Relaxed structures from a DFT study of the Σ39 (752)[-111] symmetric tilt grain boundary in bcc W

They can include metastable forms and reference structures, such as a clean host or a free molecule. Learned potentials proposed many of the starting structures, and made any amorphous part.

One form of the boundary (W70), relaxed in r2SCAN:
70
Lattice="2.7444 0 0 0 16.1587 0 0 0 25.7474" pbc="T T T"
W 2.526 11.698 0.124
W 0.715 4.891 0.606
W 1.623 14.17 0.832
W 2.538 7.357 1.277
W 0.711 0.533 1.611
W 1.604 9.831 1.918
W 2.545 3.056 2.444
W 0.686 12.311 2.666
W 1.654 5.49 3.123
W 2.542 14.771 3.277
W 0.744 7.988 3.792
W 1.615 1.205 4.1
W 2.392 10.397 4.38
W 0.731 3.626 5.12
W 1.602 12.916 5.247
W 2.68 6.22 5.544
W 0.786 15.443 5.597
W 2.205 1.506 6.844
W 0.373 10.791 6.78
W 1.144 8.231 7.181
W 0.056 14.937 7.898
W 1.942 5.665 7.966
W 1.17 12.532 8.501
W 0.292 3.236 8.63
W 2.077 10.025 9.167
W 1.124 0.763 9.448
W 0.211 7.561 9.742
W 2.016 14.386 10.303
W 1.133 5.081 10.471
W 0.217 11.884 10.982
W 2.046 2.612 11.198
W 1.142 9.406 11.643
W 0.209 0.119 11.983
W 2.043 6.942 12.284
W 1.121 13.749 12.777
W 0.219 4.461 12.998
W 2.03 11.267 13.479
W 1.121 1.988 13.706
W 0.207 8.802 14.151
W 2.033 15.626 14.484
W 1.14 6.327 14.791
W 0.2 13.103 15.318
W 2.059 3.848 15.54
W 1.091 10.669 15.997
W 0.203 1.388 16.15
W 2.001 8.17 16.665
W 1.13 14.954 16.973
W 0.352 5.761 17.253
W 2.013 12.533 17.994
W 1.143 3.243 18.121
W 0.064 9.939 18.418
W 1.959 0.716 18.47
W 2.371 5.368 19.653
W 0.54 14.653 19.718
W 1.6 7.928 20.055
W 2.688 1.222 20.771
W 0.802 10.494 20.84
W 1.575 3.627 21.375
W 2.453 12.922 21.503
W 0.667 6.133 22.041
W 1.621 15.396 22.321
W 2.533 8.597 22.615
W 0.729 1.773 23.177
W 1.611 11.078 23.344
W 2.527 4.274 23.856
W 0.699 13.547 24.071
W 1.603 6.752 24.516
W 2.535 16.04 24.856
W 0.702 9.217 25.158
W 1.624 2.409 25.651

One form of the boundary (W74), relaxed in r2SCAN:
74
Lattice="2.7444 0 0 0 16.1587 0 0 0 27.1792" pbc="T T T"
W 1.623 14.219 0.219
W 2.539 7.342 0.51
W 0.71 0.514 0.909
W 1.624 9.875 1.27
W 2.52 2.991 1.571
W 0.71 12.393 2.071
W 1.6 5.476 2.333
W 2.568 14.817 2.755
W 0.715 7.948 2.938
W 1.659 1.149 3.434
W 2.53 10.548 3.748
W 0.561 3.559 4.032
W 1.647 12.962 4.758
W 2.518 6.089 4.917
W 1.703 8.625 5.246
W 0.846 15.542 5.186
W 1.284 3.94 6.431
W 0.393 10.851 6.482
W 2.063 1.384 6.831
W 0.967 8.099 7.536
W 0.114 14.984 7.616
W 2.078 5.69 8.137
W 1.216 12.562 8.288
W 0.251 3.178 8.814
W 2.042 10.087 9.086
W 1.127 0.716 9.4
W 0.183 7.552 9.933
W 2.052 14.401 10.129
W 1.134 5.036 10.613
W 0.223 11.935 10.857
W 2.055 2.553 11.293
W 1.123 9.449 11.616
W 0.215 0.093 11.956
W 2.037 6.923 12.386
W 1.129 13.784 12.657
W 0.211 4.406 13.111
W 2.047 11.306 13.386
W 1.122 1.94 13.809
W 0.206 8.816 14.099
W 2.035 15.645 14.499
W 1.121 6.283 14.86
W 0.224 13.168 15.161
W 2.035 3.766 15.661
W 1.145 10.682 15.922
W 0.176 1.341 16.345
W 2.029 8.211 16.528
W 1.086 15.01 17.024
W 0.215 5.611 17.337
W 2.184 12.6 17.621
W 1.098 3.196 18.348
W 0.226 10.069 18.507
W 1.898 0.617 18.776
W 1.042 7.533 18.835
W 1.461 12.219 20.02
W 2.352 5.307 20.072
W 0.681 14.775 20.421
W 1.778 8.06 21.125
W 2.63 1.174 21.206
W 0.666 10.469 21.727
W 1.528 3.597 21.878
W 2.494 12.98 22.403
W 0.702 6.072 22.676
W 1.617 15.443 22.989
W 2.561 8.607 23.522
W 0.693 1.758 23.719
W 1.61 11.123 24.202
W 2.522 4.223 24.446
W 0.689 13.606 24.883
W 1.622 6.709 25.205
W 2.53 16.066 25.546
W 0.708 9.236 25.976
W 1.616 2.375 26.246
W 2.533 11.753 26.701
W 0.698 4.853 26.976

One form of the boundary (W72), relaxed in r2SCAN:
72
Lattice="2.7444 0 0 0 16.1587 0 0 0 26.4677" pbc="T T T"
W 2.604 10.235 0.21
W 0.815 3.34 0.63
W 1.725 12.716 0.885
W 2.622 5.841 1.345
W 0.829 15.192 1.64
W 1.691 8.357 2.037
W 2.667 1.485 2.402
W 0.797 10.848 2.683
W 1.725 3.952 3.143
W 2.664 13.36 3.419
W 0.762 6.46 3.8
W 1.797 15.841 4.223
W 2.587 8.969 4.554
W 0.821 2.074 4.946
W 1.717 11.446 5.097
W 2.644 4.597 5.631
W 0.875 14.103 5.969
W 1.516 7.017 6.23
W 0.746 9.564 7.161
W 1.79 2.793 7.349
W 2.689 12.108 7.383
W 0.007 0.216 7.728
W 2.169 7.326 8.624
W 0.965 14.049 8.849
W 0.167 4.75 9.016
W 1.862 11.484 9.689
W 0.964 2.186 9.772
W 0.187 9.087 10.314
W 1.896 15.917 10.495
W 1.099 6.553 10.983
W 0.08 13.434 11.355
W 1.958 4.08 11.571
W 1.024 10.936 12.12
W 0.095 1.599 12.308
W 1.975 8.427 12.789
W 0.999 15.302 13.081
W 0.14 5.924 13.443
W 1.929 12.818 13.864
W 1.019 3.443 14.119
W 0.123 10.317 14.579
W 1.916 0.967 14.873
W 1.054 7.802 15.271
W 0.078 14.674 15.636
W 1.948 5.311 15.917
W 1.019 12.207 16.377
W 0.081 2.798 16.652
W 1.982 9.699 17.034
W 0.947 0.318 17.457
W 0.157 7.189 17.788
W 1.923 14.085 18.18
W 1.027 4.712 18.331
W 0.101 11.562 18.865
W 1.869 2.056 19.203
W 1.228 9.142 19.464
W 1.999 6.595 20.395
W 0.055 4.051 20.616
W 0.955 13.365 20.583
W 2.738 15.943 20.962
W 0.575 8.833 21.858
W 1.779 2.109 22.083
W 2.577 11.408 22.25
W 0.883 4.675 22.922
W 1.781 13.973 23.006
W 2.558 7.072 23.548
W 0.849 0.242 23.729
W 1.645 9.605 24.217
W 2.664 2.725 24.589
W 0.787 12.079 24.805
W 1.72 5.223 25.353
W 2.65 14.559 25.542
W 0.77 7.732 26.023
W 1.746 0.856 26.315

One form of the boundary (W146), relaxed in r2SCAN:
146
Lattice="5.4888 0 0 2.7444 16.1587 0 0 0 26.8814" pbc="T T T"
W 2.925 10.493 0.042
W 5.668 10.493 0.042
W 1.079 3.68 0.518
W 3.826 3.675 0.521
W 4.739 12.98 0.777
W 7.486 12.978 0.772
W 2.935 6.147 1.205
W 5.676 6.15 1.204
W 3.826 15.462 1.529
W 6.563 15.455 1.505
W 2.025 8.621 1.877
W 4.767 8.62 1.878
W 2.902 1.797 2.282
W 5.648 1.807 2.262
W 3.825 11.107 2.527
W 6.567 11.112 2.526
W 2.011 4.318 3.06
W 4.744 4.298 3.079
W 2.899 13.596 3.309
W 5.636 13.61 3.312
W 3.886 6.746 3.71
W 6.628 6.751 3.701
W 7.436 16.055 3.947
W 4.754 16.066 4.055
W 2.977 9.268 4.382
W 5.726 9.269 4.379
W 1.07 2.476 4.721
W 3.762 2.411 4.796
W 4.631 11.683 4.959
W 7.378 11.696 4.952
W 2.955 4.885 5.715
W 5.706 4.895 5.743
W 3.855 14.221 5.917
W 6.583 14.233 5.965
W 0.17 0.595 6.142
W 2.189 7.468 6.095
W 4.933 7.471 6.097
W 2.685 11.992 7.316
W 5.432 11.989 7.324
W 1.748 2.623 7.379
W 4.488 2.723 7.353
W 3.471 9.444 7.727
W 6.217 9.447 7.727
W 2.614 0.023 8.008
W 8.024 16.133 8.41
W 1.509 6.856 8.491
W 4.254 6.856 8.494
W 3.55 13.752 8.988
W 6.27 13.79 8.957
W 2.604 4.425 9.124
W 5.361 4.433 9.146
W 4.425 11.245 9.688
W 7.17 11.249 9.689
W 3.499 1.932 9.891
W 0.779 1.956 9.922
W 2.551 8.773 10.266
W 5.298 8.771 10.265
W 4.438 15.623 10.701
W 7.146 15.611 10.742
W 3.47 6.28 10.975
W 6.214 6.284 10.975
W 2.589 13.112 11.46
W 5.335 13.113 11.462
W 1.669 3.81 11.69
W 4.408 3.803 11.681
W 3.493 10.62 12.148
W 6.237 10.622 12.147
W 2.588 1.327 12.442
W 5.331 1.327 12.45
W 1.646 8.149 12.801
W 4.391 8.148 12.799
W 3.502 14.993 13.208
W 6.242 14.985 13.231
W 2.565 5.665 13.483
W 5.309 5.666 13.483
W 4.407 12.484 13.962
W 7.154 12.478 13.959
W 0.748 3.18 14.213
W 3.495 3.178 14.218
W 2.557 10.009 14.645
W 5.299 10.011 14.645
W 1.671 0.704 14.946
W 4.408 0.697 14.969
W 3.466 7.538 15.318
W 6.209 7.538 15.318
W 2.585 14.351 15.702
W 5.331 14.361 15.723
W 1.666 5.046 15.966
W 4.408 5.052 15.968
W 6.223 11.841 16.5
W 3.489 11.861 16.52
W 5.335 2.563 16.749
W 2.597 2.549 16.753
W 1.606 9.408 17.142
W 4.347 9.413 17.15
W 0.798 0.104 17.388
W 3.479 0.092 17.495
W 2.507 6.89 17.819
W 5.256 6.891 17.823
W 4.472 13.748 18.237
W 7.163 13.683 18.162
W 0.855 4.462 18.393
W 3.602 4.476 18.4
W 2.527 11.264 19.184
W 5.278 11.274 19.156
W 1.651 1.926 19.406
W 4.378 1.938 19.358
W 3.3 8.688 19.538
W 6.044 8.691 19.535
W 8.063 15.564 19.582
W 2.801 4.17 20.765
W 5.549 4.166 20.757
W 3.746 13.436 20.794
W 6.485 13.536 20.82
W 2.016 6.712 21.168
W 4.762 6.715 21.168
W 5.619 16.136 21.448
W 0.209 0.026 21.851
W 3.979 9.303 21.935
W 6.724 9.303 21.931
W 1.963 2.368 22.398
W 4.683 2.407 22.428
W 2.873 11.726 22.587
W 5.629 11.734 22.565
W 1.064 4.91 23.129
W 3.808 4.914 23.128
W 4.734 14.226 23.332
W 7.455 14.202 23.363
W 2.935 7.388 23.706
W 5.682 7.386 23.707
W 3.795 0.535 24.141
W 1.087 0.547 24.182
W 2.019 9.875 24.416
W 4.764 9.878 24.416
W 2.898 3.045 24.902
W 5.644 3.046 24.901
W 6.564 12.349 25.13
W 3.826 12.355 25.121
W 1.996 5.536 25.588
W 4.74 5.539 25.589
W 2.903 14.832 25.891
W 5.645 14.832 25.883
W 3.842 8.011 26.24
W 6.587 8.009 26.242
W 4.731 1.165 26.649
W 1.992 1.174 26.671

One form of the boundary (W72), relaxed in r2SCAN:
72
Lattice="2.7444 0 0 0 16.1587 0 0 0 26.4546" pbc="T T T"
W 2.243 7.465 0.208
W 0.501 0.614 0.558
W 1.343 9.957 0.925
W 2.295 3.11 1.281
W 0.473 12.439 1.67
W 1.342 5.582 1.981
W 2.353 14.899 2.331
W 0.4 8.089 2.72
W 1.434 1.275 3.056
W 2.244 10.559 3.412
W 0.441 3.693 3.817
W 1.436 13.074 4.26
W 2.205 6.218 4.448
W 0.644 15.616 4.724
W 1.262 8.68 5.272
W 2.293 1.81 5.773
W 0.394 11.089 5.856
W 1.351 4.416 6.235
W 0.101 6.813 6.927
W 0.101 14.892 7.066
W 1.351 12.496 7.758
W 0.394 3.009 8.137
W 2.293 9.89 8.22
W 1.262 0.6 8.721
W 0.644 7.537 9.269
W 2.205 14.297 9.545
W 1.436 4.995 9.733
W 0.441 11.772 10.176
W 2.244 2.48 10.581
W 1.434 9.354 10.937
W 0.4 0.01 11.273
W 2.353 6.819 11.662
W 1.342 13.661 12.012
W 0.473 4.359 12.323
W 2.295 11.189 12.712
W 1.343 1.877 13.068
W 0.501 8.693 13.436
W 2.243 15.545 13.785
W 1.402 6.202 14.152
W 0.449 13.049 14.508
W 2.271 3.72 14.897
W 1.402 10.577 15.209
W 0.392 1.26 15.559
W 2.345 8.07 15.947
W 1.31 14.884 16.284
W 0.501 5.6 16.639
W 2.303 12.466 17.044
W 1.308 3.084 17.487
W 0.54 9.941 17.675
W 2.1 0.543 17.951
W 1.483 7.479 18.5
W 0.451 14.348 19
W 2.351 5.07 19.083
W 1.394 11.742 19.463
W 2.644 9.346 20.154
W 2.644 1.267 20.294
W 1.394 3.663 20.985
W 0.451 6.269 21.448
W 2.351 13.149 21.365
W 1.483 15.558 21.948
W 2.1 8.622 22.497
W 0.54 1.862 22.772
W 1.308 11.164 22.961
W 2.303 4.387 23.404
W 0.501 13.679 23.808
W 1.31 6.805 24.164
W 2.345 16.149 24.5
W 0.392 9.339 24.889
W 1.402 2.498 25.239
W 2.271 11.799 25.551
W 0.449 4.969 25.94
W 1.402 14.281 26.296

The cleaved cell (W70), relaxed in r2SCAN:
70
Lattice="2.7444 0 0 0 16.1587 0 0 0 38.7474" pbc="T T F"
W 0.143 10.551 6.685
W 1.092 8.127 7.307
W 0.147 14.917 7.702
W 2.066 5.695 7.973
W 1.116 12.484 8.266
W 0.227 3.212 8.671
W 2.053 10.002 9.024
W 1.157 0.714 9.261
W 0.215 7.524 9.722
W 2.082 14.361 10.043
W 1.148 5.04 10.409
W 0.236 11.881 10.795
W 2.082 2.555 11.085
W 1.139 9.399 11.55
W 0.245 0.07 11.8
W 2.055 6.916 12.226
W 1.136 13.723 12.597
W 0.239 4.419 12.911
W 2.034 11.257 13.335
W 1.146 1.939 13.582
W 0.22 8.787 14.052
W 2.049 15.595 14.323
W 1.16 6.3 14.694
W 0.221 13.09 15.151
W 2.078 3.807 15.433
W 1.107 10.662 15.861
W 0.217 1.348 16.018
W 2.019 8.155 16.563
W 1.142 14.925 16.817
W 0.376 5.726 17.136
W 2.018 12.522 17.846
W 1.149 3.207 18.039
W 1.98 0.676 18.333
W 0.075 9.949 18.296
W 2.379 5.416 19.524
W 0.513 14.631 19.567
W 1.593 7.967 19.947
W 2.699 1.257 20.617
W 0.798 10.527 20.719
W 1.583 3.666 21.23
W 2.434 12.951 21.385
W 0.667 6.174 21.917
W 1.617 15.428 22.179
W 2.533 8.643 22.504
W 0.733 1.807 23.027
W 1.605 11.12 23.235
W 2.529 4.316 23.71
W 0.697 13.59 23.955
W 1.597 6.805 24.387
W 2.535 16.07 24.717
W 0.704 9.268 25.05
W 1.611 2.426 25.484
W 2.528 11.739 25.759
W 0.695 4.931 26.182
W 1.611 14.215 26.475
W 2.54 7.419 26.907
W 0.699 0.547 27.211
W 1.636 9.884 27.586
W 2.543 3.059 27.987
W 0.701 12.358 28.283
W 1.639 5.552 28.706
W 2.519 14.832 28.999
W 0.716 8.055 29.446
W 1.611 1.163 29.729
W 2.526 10.536 30.016
W 0.671 3.66 30.501
W 1.62 12.999 30.735
W 2.451 6.112 31.038
W 0.65 15.431 31.419
W 2.45 1.7 32.062

The cleaved cell (W70), relaxed in r2SCAN:
70
Lattice="2.7444 0 0 0 16.1587 0 0 0 38.7474" pbc="T T F"
W 0.145 6.238 6.515
W 1.089 3.808 7.139
W 0.147 10.623 7.55
W 2.059 1.365 7.814
W 1.114 8.182 8.093
W 0.219 15.044 8.537
W 2.052 5.691 8.846
W 1.158 12.56 9.134
W 0.214 3.203 9.549
W 2.082 10.062 9.892
W 1.141 0.716 10.254
W 0.238 7.581 10.614
W 2.08 14.388 10.965
W 1.139 5.083 11.363
W 0.239 11.918 11.682
W 2.049 2.589 12.055
W 1.136 9.44 12.434
W 0.227 0.09 12.761
W 2.047 6.96 13.132
W 1.144 13.756 13.503
W 0.235 4.464 13.847
W 2.042 11.298 14.23
W 1.142 1.979 14.526
W 0.22 8.833 14.944
W 2.053 15.619 15.257
W 1.155 6.345 15.614
W 0.217 13.116 16.069
W 2.074 3.848 16.369
W 1.102 10.688 16.764
W 0.217 1.375 16.959
W 2.011 8.192 17.461
W 1.143 14.951 17.753
W 0.365 5.776 18.071
W 2.025 12.539 18.757
W 1.15 3.234 18.938
W 0.072 9.964 19.201
W 1.975 0.702 19.271
W 2.375 5.362 20.458
W 0.516 14.635 20.49
W 1.591 7.93 20.827
W 2.691 1.229 21.573
W 0.8 10.5 21.623
W 1.576 3.631 22.187
W 2.433 12.933 22.294
W 0.659 6.139 22.833
W 1.619 15.409 23.121
W 2.528 8.604 23.396
W 0.721 1.778 23.984
W 1.598 11.087 24.127
W 2.521 4.277 24.654
W 0.683 13.558 24.863
W 1.591 6.76 25.299
W 2.517 16.047 25.652
W 0.688 9.233 25.933
W 1.628 2.41 26.467
W 2.51 11.708 26.641
W 0.714 4.895 27.149
W 1.592 14.184 27.377
W 2.514 7.382 27.794
W 0.706 0.532 28.181
W 1.594 9.843 28.459
W 2.582 3.051 29.024
W 0.668 12.309 29.171
W 1.6 5.56 29.555
W 2.485 14.782 29.9
W 0.685 8.035 30.23
W 1.529 1.079 30.602
W 2.513 10.475 30.908
W 1.526 12.9 31.597
W 0.586 15.319 32.232
